Relaxed structures: amorphous W50B39Ir11

A learned potential made each cell by melting and quenching, and DFT then relaxed it at 0 K.

A cell of the glass, with its volume free (39 B, 11 Ir and 50 W atoms), relaxed in r2SCAN:
100
Lattice="10.6542 0 0 0 10.6542 0 0 0 10.6542" pbc="T T T"
B 10.145 0.41 0.176
W 2.306 5.701 0.166
W 5.813 1.844 0.289
W 0.382 3.473 0.334
B 2.154 7.947 0.322
B 7.086 6.603 0.55
B 3.056 9.508 0.571
B 7.23 3.674 0.708
B 10.559 5.724 0.733
B 4.784 10.058 0.659
Ir 1.354 1.067 0.875
W 8.094 10.622 1.036
W 8.937 7.556 1.121
Ir 6.208 8.417 1.111
W 3.404 3.267 1.255
B 1.965 9.063 1.827
B 4.54 5.21 1.853
W 3.688 7.476 1.948
W 3.527 0.589 2.203
Ir 0.859 7.165 2.164
W 10.438 9.776 2.222
W 9.006 4.54 2.332
Ir 10.097 1.949 2.437
B 5.143 2.191 2.447
B 2.949 5.457 2.381
W 7.427 2.362 2.5
W 6.566 5.806 2.465
W 1.142 4.272 2.637
W 5.984 10.558 2.614
B 1.291 0.677 3.105
B 5.583 7.951 3.14
B 9.622 7.021 3.189
B 2.634 2.635 3.291
W 7.807 8.282 3.512
Ir 8.469 0.192 3.768
W 4.42 4.063 3.766
B 0.96 2.223 3.968
B 10.584 5.673 3.954
W 2.07 9.219 4.03
B 4.148 10.173 4.047
B 4.098 8.182 4.134
W 2.32 6.34 4.425
Ir 7.028 4.006 4.498
W 5.654 1.557 4.634
W 9.826 3.422 4.725
B 7.981 1.983 4.833
W 8.572 6.074 4.887
W 5.651 6.508 4.883
W 10.122 8.846 4.921
W 2.828 1.148 4.972
Ir 5.788 9.342 5.017
W 2.007 3.816 5.234
B 8.108 9.7 5.571
B 3.852 5.329 5.699
B 0.795 1.762 5.798
B 1.453 7.923 5.925
W 0.13 6.029 6.245
W 9.49 0.831 6.31
B 6.771 4.994 6.338
W 3.694 7.778 6.365
W 4.925 3.523 6.492
B 4.623 1.297 6.587
Ir 7.437 7.918 6.57
W 1.293 10.192 6.71
W 7.683 2.818 6.856
B 0.094 8.176 6.925
W 6.684 0.178 6.963
B 9.338 9.284 7.011
Ir 0.034 3.357 7.198
W 2.666 2.206 7.522
W 2.443 5.13 7.467
W 3.837 10.182 7.582
Ir 8.224 5.632 7.702
W 5.337 6.071 7.678
B 5.576 8.626 7.722
B 9.244 2.081 8.24
B 5.001 1.611 8.35
W 1.801 7.558 8.326
B 8.999 3.779 8.647
W 9.629 7.855 8.748
B 6.979 1.551 8.796
W 0.588 1.358 8.914
W 9.024 10.55 8.855
B 1.515 3.671 8.982
W 0.098 5.372 9.026
W 6.602 3.731 9.121
B 3.595 6.118 9.066
W 6.976 7.467 9.218
W 3.989 3.756 9.262
W 6.18 10.183 9.484
W 4.162 8.227 9.637
W 1.263 9.613 9.767
W 3.516 0.741 9.915
B 2.212 2.509 10.031
B 8.054 9.027 10.186
Ir 8.703 2.263 10.415
W 8.526 5.197 10.413
B 0.548 7.248 10.413
W 5.263 5.755 10.559
B 9.764 9.309 10.652

A cell of the glass, with its volume free (39 B, 11 Ir and 50 W atoms), relaxed in r2SCAN:
100
Lattice="10.6488 0 0 0 10.6488 0 0 0 10.6488" pbc="T T T"
W 1.945 5.867 0.169
W 8.209 6.001 0.252
W 8.053 3.366 0.483
B 5.873 6.365 0.464
B 10.478 6.574 0.557
W 5.224 2.339 0.66
B 1.211 3.696 0.71
B 6.348 4.636 0.862
W 4.197 4.858 1.079
W 0.577 10.452 1.068
B 1.751 1.986 1.208
W 4.031 7.596 1.298
B 2.688 9.541 1.294
W 6.893 8.228 1.42
Ir 8.78 0.979 1.529
B 8.826 9.471 1.461
W 4.942 10.183 1.78
B 7.148 10.442 1.812
W 10.361 4.636 1.885
W 1.177 7.863 1.981
B 6.375 3.649 2.261
B 8.276 4.915 2.273
B 2.577 6.08 2.38
W 9.238 7.147 2.485
B 4.398 3.166 2.665
W 6.4 5.927 2.722
W 3.15 1.195 2.757
W 2.245 3.826 2.759
W 0.263 1.72 2.963
B 3.093 9.126 2.954
W 6.052 1.719 3.317
W 8.533 2.857 3.292
Ir 9.763 9.66 3.349
B 2.815 7.484 3.485
B 7.331 7.697 3.732
W 5.064 8.128 3.772
B 5.853 4.104 3.992
W 7.068 9.931 3.958
Ir 1.506 10.236 3.993
B 0.128 3.701 4.093
W 4.01 5.633 4.143
W 0.989 6.029 4.09
B 4.816 10.518 4.093
W 8.967 5.102 4.396
B 7.751 1.355 4.968
W 4.156 2.936 4.965
B 2.261 4.344 5.049
Ir 9.039 7.68 5.109
W 1.637 2.151 5.246
B 0.002 9.128 5.316
W 6.734 6.126 5.411
B 5.276 9.393 5.494
Ir 3.42 10.348 5.744
W 9.63 2.423 5.838
W 6.918 3.311 5.847
Ir 1.565 7.813 5.87
B 2.55 5.811 5.987
W 8.817 10.291 5.955
W 5.851 0.802 6.115
W 0.314 4.709 6.449
Ir 4.193 7.644 6.45
B 8.638 4.659 6.512
Ir 6.835 8.591 6.64
W 0.896 0.083 6.672
W 4.807 5.122 6.935
B 7.862 1.471 6.994
B 5.005 2.795 7.035
W 2.668 3.835 7.404
B 7.177 4.941 7.399
B 6.426 6.58 7.685
W 3.451 1.342 7.752
W 10.536 8.538 7.769
B 7.198 10.527 7.775
Ir 0.679 2.37 8.002
W 8.896 6.342 8.088
W 2.113 6.368 8.132
B 3.006 8.469 8.072
B 8.371 9.07 8.253
W 4.899 9.736 8.256
W 8.595 3.305 8.358
W 9.333 0.465 8.466
B 2.452 10.108 8.461
B 4.591 3.374 8.671
W 6.367 1.849 8.753
B 3.771 4.928 9.233
B 0.817 10.616 9.156
W 4.387 7.111 9.35
Ir 6.968 7.821 9.333
W 6.213 4.859 9.366
B 0.248 6.91 9.375
W 10.516 4.693 9.62
W 2.7 3.084 9.976
W 1.726 8.582 9.978
B 8.383 1.548 10.066
B 5.105 0.3 10.197
W 7.172 10.308 10.231
Ir 9.519 8.387 10.409
B 5.097 9.106 10.412
W 2.97 0.535 10.465
W 10.562 2.107 10.493

A cell of the glass, with its volume free (39 B, 11 Ir and 50 W atoms), relaxed in r2SCAN:
100
Lattice="10.6691 0 0 0 10.6691 0 0 0 10.6691" pbc="T T T"
W 9.532 4.784 0.168
W 10.186 1.203 0.343
W 4.814 0.454 0.358
W 2.953 8.821 0.407
B 3.37 2.388 0.467
Ir 5.491 3.235 0.539
W 8.414 7.86 0.457
B 0.015 6.735 0.627
W 6.939 5.755 1.016
B 0.852 5.161 1.359
W 4.243 6.707 1.439
B 9.436 9.786 1.439
B 10.265 8.103 1.732
W 7.028 9.931 1.698
B 4.75 9.258 1.766
B 6.301 1.521 1.941
W 7.993 3.234 1.853
W 3.048 4.396 1.886
B 6.29 7.749 1.997
B 3.203 10.309 2.032
B 5.309 4.779 2.075
W 1.563 7.174 2.144
W 0.164 3.187 2.206
W 0.918 9.942 2.348
W 2.449 1.677 2.421
W 9.563 6.03 2.563
W 8.917 0.912 2.751
B 7.578 6.96 2.962
Ir 4.894 0.398 3.198
W 5.062 3.046 3.394
B 0.41 1.264 3.54
B 3.098 6.326 3.462
B 6.886 8.505 3.47
Ir 3.38 8.587 3.475
W 9.087 8.709 3.488
Ir 7.27 4.892 3.639
B 2.832 3.278 3.811
W 1.157 5.083 3.828
W 5.249 6.383 3.891
B 7.27 2.393 4.172
W 9.405 3.094 4.361
B 0.318 9.133 4.604
B 9.115 5.267 4.659
W 7.267 10.522 4.661
W 2.091 10.553 4.897
B 5.892 1.563 4.95
B 1.741 8.281 5.036
W 1.182 2.652 5.129
W 3.451 4.846 5.137
W 10.502 6.974 5.222
Ir 5.844 8.432 5.323
W 10.004 0.363 5.396
W 3.677 2.112 5.651
W 6.02 3.829 5.808
B 1.41 5.453 6.129
B 5.06 6.298 6.106
W 7.473 6.255 6.128
W 3.545 8.526 6.29
W 8.088 2.224 6.419
B 1.736 7.211 6.456
B 3.728 0.057 6.579
W 9.926 4.664 6.694
W 8.184 8.762 6.769
B 10.424 2.179 6.943
B 7.712 0.16 6.993
W 0.21 8.964 6.959
Ir 5.673 1.029 7.055
B 4.22 3.771 7.21
B 9.47 6.92 7.187
B 7.711 4.337 7.266
W 1.683 0.859 7.407
Ir 3.313 5.963 7.412
W 1.583 3.609 7.681
W 5.675 7.603 7.881
W 9.568 0.34 8.375
B 7.466 1.349 8.367
W 6.273 3.258 8.534
Ir 2.02 8.007 8.609
Ir 4.054 10.011 8.624
B 1.218 9.966 8.733
W 3.771 2.13 8.819
W 9.164 3.115 8.786
B 3.55 4.368 8.751
W 7.697 5.944 8.765
B 0.442 1.917 8.914
B 0.26 4.795 8.979
B 9.006 8.808 9.036
W 6.943 9.874 9.021
Ir 10.22 6.846 9.178
B 3.865 7.374 9.479
Ir 5.106 5.623 9.692
W 2.153 5.896 10.201
B 7.511 3.912 10.298
W 2.057 0.566 10.376
B 3.558 3.991 10.376
W 0.237 9.049 10.438
B 8.799 10.066 10.391
W 1.321 3.301 10.462
W 5.653 8.268 10.533
W 7.536 1.389 10.573

A cell of the glass, with its volume free (39 B, 11 Ir and 50 W atoms), relaxed in r2SCAN:
100
Lattice="10.6583 0 0 0 10.6583 0 0 0 10.6583" pbc="T T T"
W 8.58 2.892 0.079
B 2.094 4.529 0.227
B 5.89 6.74 0.235
Ir 9.405 5.527 0.28
W 4.2 5.271 0.392
B 8.103 10.077 0.359
W 5.594 10.417 0.495
B 0.682 1.838 0.563
B 0.958 0.129 0.734
B 7.517 0.991 0.732
W 7.821 7.758 0.786
W 1.293 6.636 1.043
W 10.087 9.229 1.299
B 4.275 1.358 1.37
W 0.348 3.763 1.617
B 6.552 3.751 1.591
Ir 2.304 9.237 1.643
W 9.566 1.176 1.849
B 2.476 4.722 1.797
W 4.92 8.083 1.826
Ir 2.206 1.325 2.276
W 4.207 3.393 2.355
W 6.223 5.808 2.512
W 7.382 9.837 2.501
W 6.652 1.762 2.56
B 3.854 5.92 2.636
W 9.438 6.331 2.753
B 2.764 7.389 2.785
B 0.776 10.427 2.808
B 2.002 3.32 2.913
W 8.531 3.805 2.952
B 7.36 7.65 2.979
B 9.044 8.441 3.005
W 4.574 0.155 3.242
B 6.209 3.754 3.4
W 0.628 8.114 3.532
B 3.601 8.848 3.537
W 1.873 5.379 3.746
W 0.216 2.188 4.13
B 8.576 1.801 4.194
B 5.02 2.492 4.167
W 9.697 10.339 4.26
W 4.779 5.006 4.603
B 8.693 5.592 4.636
W 5.72 8.341 4.583
Ir 7.079 0.193 4.849
W 2.152 10.324 4.756
W 2.808 2.671 4.898
W 8.416 7.958 5.018
W 3.079 7.399 5.069
B 6.551 6.273 5.221
W 6.801 2.891 5.412
B 0.89 4.151 5.453
W 0.091 6.421 5.581
B 1.299 8.37 5.609
W 9.372 3.698 5.692
B 0.423 0.615 5.938
W 4.611 0.962 5.873
B 4.564 3.41 6.302
W 2.756 4.965 6.428
B 6.058 4.818 6.465
W 8.979 1.161 6.593
W 10.363 9.214 6.715
Ir 4.075 9.265 6.721
W 8.106 5.761 6.791
W 5.125 6.818 6.919
B 6.727 1.173 6.997
W 0.806 2.512 7.049
B 0.605 4.882 7.069
W 6.766 9.396 7.055
B 8.578 7.915 7.298
Ir 1.929 0.022 7.533
B 5.477 2.328 7.552
W 2.039 7.735 7.559
W 3.265 2.417 7.894
W 7.376 3.371 8.088
Ir 5.036 0.394 8.545
Ir 9.93 4.206 8.525
W 4.942 4.478 8.464
W 10.307 6.818 8.489
B 9.225 2.213 8.605
W 6.964 7.205 8.831
B 3.279 9.524 8.783
W 2.447 5.585 8.942
B 8.263 5.38 9.027
W 8.905 9.173 9.143
W 7.54 0.775 9.198
B 4.781 6.711 9.231
W 10.579 0.676 9.317
B 6.483 9.369 9.346
Ir 1.35 2.995 9.659
W 1.049 9.041 9.735
B 3.439 3.357 9.946
B 0.586 5.027 10.11
W 2.92 0.78 10.195
Ir 3.309 7.861 10.193
B 5.51 8.299 10.277
W 5.549 2.524 10.512
Ir 6.825 4.903 10.463
B 10.031 7.623 10.489

A cell of the glass, with its volume free (39 B, 11 Ir and 50 W atoms), relaxed in r2SCAN:
100
Lattice="10.6838 0 0 0 10.6838 0 0 0 10.6838" pbc="T T T"
W 9.028 2.721 0.047
W 6.023 7.484 0.001
B 7.81 9.775 0.046
W 2.859 10.626 0.119
B 7.304 0.934 0.227
B 2.533 5.458 0.287
W 7.476 5.199 0.623
W 3.044 7.627 0.714
B 4.666 9.314 0.708
B 0.67 10.644 0.822
B 5.57 3.818 0.853
W 4.155 2.024 1.274
W 9.223 0.317 1.418
Ir 8.506 8.142 1.541
W 0.868 2.113 1.617
W 9.966 4.635 1.573
W 4.405 5.513 1.584
W 0.835 8.669 1.769
W 7.067 2.39 1.884
B 10.228 6.799 1.968
W 6.518 10.382 1.998
B 6.747 6.906 2.085
B 3.224 9.446 2.141
B 0.656 0.051 2.497
B 9.368 2.448 2.466
Ir 1.584 6.077 2.619
Ir 4.959 8.029 2.603
Ir 2.717 3.655 2.795
B 5.254 1.435 3.063
B 8.196 1.04 3.332
W 8.187 5.718 3.31
W 5.571 3.817 3.4
B 5.912 6.127 3.488
B 0.267 9.587 3.695
W 0.102 3.935 3.887
W 8.42 9.62 3.911
Ir 4.21 10.318 3.889
B 1.702 2.093 3.975
B 6.124 9.396 3.965
W 10.348 1.12 4.098
W 10.243 7.385 4.081
W 2.333 8.356 4.102
W 3.712 5.927 4.278
W 8.09 3.023 4.356
W 3.897 2.327 4.802
W 6.435 0.944 4.904
B 2.427 4.235 4.868
W 5.537 7.665 5.199
B 6.953 9.376 5.54
B 5.824 3.16 5.616
W 6.601 5.27 5.61
Ir 1.922 0.534 5.689
W 1.333 6.008 5.682
Ir 8.155 7.594 5.745
B 9.635 2.755 5.825
W 10.598 9.372 5.828
B 4.035 0.449 5.876
W 9.304 5.079 5.896
W 1.112 3 6.094
Ir 8.911 0.647 6.307
B 10.157 7.157 6.402
B 2.001 9.163 6.393
Ir 3.26 7.526 6.525
Ir 3.61 4.173 6.913
W 5.253 9.665 6.928
W 7.543 2.741 7.073
B 6.932 0.471 7.342
B 0.414 0.895 7.272
B 3.114 10.384 7.251
B 5.731 4.029 7.376
W 5.022 1.767 7.463
W 8.058 9.122 7.892
B 1.668 4.158 7.976
W 5.175 6.219 8.005
B 7.24 7.061 7.989
W 0.747 8.16 8.012
B 10.247 10.252 8.037
W 10.024 3.073 8.112
W 10.519 5.661 8.099
W 2.36 1.877 8.2
B 6.058 8.278 8.545
W 7.623 4.859 8.553
W 2.452 6.141 8.69
B 3.755 0.129 8.758
W 8.47 0.769 9.059
W 3.81 8.531 9.058
Ir 8.695 7.096 9.625
W 0.409 1.075 9.681
B 4.241 1.558 9.672
W 3.73 3.893 9.697
W 5.847 10.38 9.695
W 6.311 2.693 9.801
B 9.46 4.904 9.999
B 4.214 6.194 10.05
B 1.617 8.503 10.04
B 5.652 5.113 10.084
W 10.092 9.277 10.083
W 0.975 3.925 10.159
B 2.374 2.205 10.521
W 0.464 6.573 10.645

A cell of the glass, with its volume free (39 B, 11 Ir and 50 W atoms), relaxed in r2SCAN:
100
Lattice="10.6477 0 0 0 10.6477 0 0 0 10.6477" pbc="T T T"
W 2.924 2.319 0.011
B 4.909 0.267 0.245
Ir 6.902 4.273 0.244
W 9.192 1.342 0.387
W 2.583 6.657 0.381
B 4.346 7.986 0.594
B 0.851 2.061 0.903
B 3.094 4.515 0.985
W 2.983 9.739 0.967
W 0.342 10.141 1.142
B 1.175 8.078 1.243
Ir 10.01 3.699 1.335
W 6.642 1.299 1.383
W 8.367 9.066 1.449
W 4.924 6.016 1.606
W 8.535 6.163 1.626
W 4.743 3.169 1.78
B 4.423 0.694 1.916
W 5.683 9.403 1.941
W 0.627 5.914 1.983
B 10.236 8.005 2.043
B 6.814 7.498 2.118
B 6.677 4.79 2.31
B 3.769 8.031 2.268
B 8.625 0.657 2.375
W 2.539 1.679 2.584
B 1.032 3.604 2.678
W 7.997 3.169 2.919
W 10.536 1.658 2.989
B 1.401 10.48 3.036
W 2.794 4.802 3.341
B 7.364 10.391 3.268
W 1.477 8.343 3.41
W 5.116 7.226 3.892
W 3.722 9.809 3.864
W 9.75 9.96 3.892
B 8.069 1.223 3.995
W 5.527 1.368 3.968
B 3.831 2.864 4.017
W 5.414 4.322 4.092
W 10.182 4.433 4.173
B 1.189 6.247 4.229
W 9.782 7.192 4.213
Ir 7.419 8.401 4.192
Ir 7.644 5.648 4.288
B 3.507 1.377 4.939
W 1.668 2.889 4.872
W 1.509 0.236 5.187
Ir 3.069 6.93 5.199
B 1.72 5.099 5.44
W 9.693 1.923 5.493
W 7.234 2.923 5.547
B 0.338 8.82 5.478
W 7.55 10.566 5.723
B 6.81 6.988 5.828
B 9.09 8.786 5.778
B 0.2 5.9 5.862
B 6.311 5.047 6.089
B 3.719 10.636 6.115
W 3.966 4.667 6.35
W 5.19 8.794 6.305
W 8.719 5.455 6.73
W 2.383 8.843 6.753
Ir 5.423 1.189 6.949
B 0.848 1.649 6.88
Ir 2.929 2.138 7.083
B 8.891 3.258 7.114
W 10.211 10.357 7.07
W 0.608 4.006 7.15
B 3.748 6.746 7.177
Ir 10.428 7.554 7.168
B 1.827 0.194 7.581
B 10.056 2.079 7.722
B 6.437 10.199 7.719
W 5.921 6.513 7.784
W 7.905 8.474 7.753
B 4.479 3.246 7.996
W 7.984 1.247 8.058
W 6.782 3.852 8.065
B 2.728 3.935 8.346
Ir 1.885 6.259 8.437
B 5.765 8.835 8.582
B 10.447 5.623 8.806
W 3.824 7.95 8.995
Ir 3.525 0.209 9.061
W 1.404 9.147 9.217
W 0.821 1.338 9.3
W 9.368 3.538 9.317
W 8.265 6.089 9.298
Ir 9.549 9.952 9.508
W 5.42 2.145 9.67
W 4.353 4.797 9.668
B 8.347 8.265 9.961
W 6.952 10.213 9.99
B 7.525 2.335 10.068
W 1.352 4.256 10.079
B 4.977 9.307 10.256
W 6.359 7.443 10.432
W 10.393 7.462 10.362
B 9.97 5.308 10.583
